Relaxed crystal structures

LuPtAs (P63/mmc), relaxed in r2SCAN:
{"group": "P6_3/mmc", "cell": {"a": 4.236, "c": 14.878}, "sites": [["Lu", "2a", 0, 0, 0], ["Lu", "2b", 0, 0, 0.25], ["Pt", "4f", "1/3", "2/3", 0.1383], ["As", "4f", "1/3", "2/3", 0.614]]}

Rb2PtAs2 (Cmcm), relaxed in r2SCAN:
{"group": "Cmcm", "cell": {"a": 6.699, "b": 14.658, "c": 6.301}, "sites": [["Rb", "4c", 0, 0.795, 0.25], ["Rb", "4c", 0, 0.4168, 0.25], ["Pt", "4a", 0, 0, 0], ["As", "8g", 0.1806, 0.1049, 0.25]]}

Rb2PtAs2 (P21/c), relaxed in r2SCAN:
{"group": "P2_1/c", "cell": {"a": 10.702, "b": 5.953, "c": 6.231, "beta": 91.43}, "sites": [["Rb", "4e", 0.2639, 0.546, 0.7512], ["Pt", "2a", 0, 0, 0], ["As", "4e", 0.0547, 0.3834, 0.134]]}

RbPtAs (P21/c), relaxed in r2SCAN:
{"group": "P2_1/c", "cell": {"a": 7.865, "b": 6.869, "c": 7.745, "beta": 126.35}, "sites": [["Rb", "4e", 0.3363, 0.6305, 0.2111], ["Pt", "4e", 0.0654, 0.1191, 0.8986], ["As", "4e", 0.1881, 0.1444, 0.2684]]}

KBaPtAs (Pnma), relaxed in r2SCAN:
{"group": "Pbnm", "cell": {"a": 9.754, "b": 7.584, "c": 5.936}, "sites": [["Ba", "4c", 0.1509, 0.6695, 0.25], ["K", "4c", 0.8011, 0.6424, 0.25], ["Pt", "4a", 0, 0, 0], ["As", "4c", 0.0182, 0.2674, 0.25]]}

RbNaPtAs2 (Cmcm), relaxed in r2SCAN:
{"group": "Cmcm", "cell": {"a": 6.304, "b": 14.371, "c": 7.01}, "sites": [["Rb", "4c", 0, 0.803, 0.25], ["Na", "4b", 0, 0.5, 0], ["Pt", "4a", 0, 0, 0], ["As", "8g", 0.1892, 0.0951, 0.25]]}

RbNaPtAs2 (Cmme), relaxed in r2SCAN:
{"group": "Cmme", "cell": {"a": 12.273, "b": 7.176, "c": 7.546}, "sites": [["Rb", "4g", 0, 0.25, 0.6366], ["Na", "4a", 0.25, 0, 0], ["Pt", "4c", 0, 0, 0], ["As", "8n", 0.097, 0.25, 0.1765]]}

RbNaPtAs2 (Pbcm), relaxed in r2SCAN:
{"group": "Pbcm", "cell": {"a": 7.688, "b": 12.026, "c": 7.07}, "sites": [["Rb", "4d", 0.3389, 0.0922, 0.25], ["Na", "4c", 0.9222, 0.25, 0], ["Pt", "4a", 0, 0, 0], ["As", "4d", 0.1482, 0.3829, 0.25], ["As", "4d", 0.1999, 0.5775, 0.25]]}
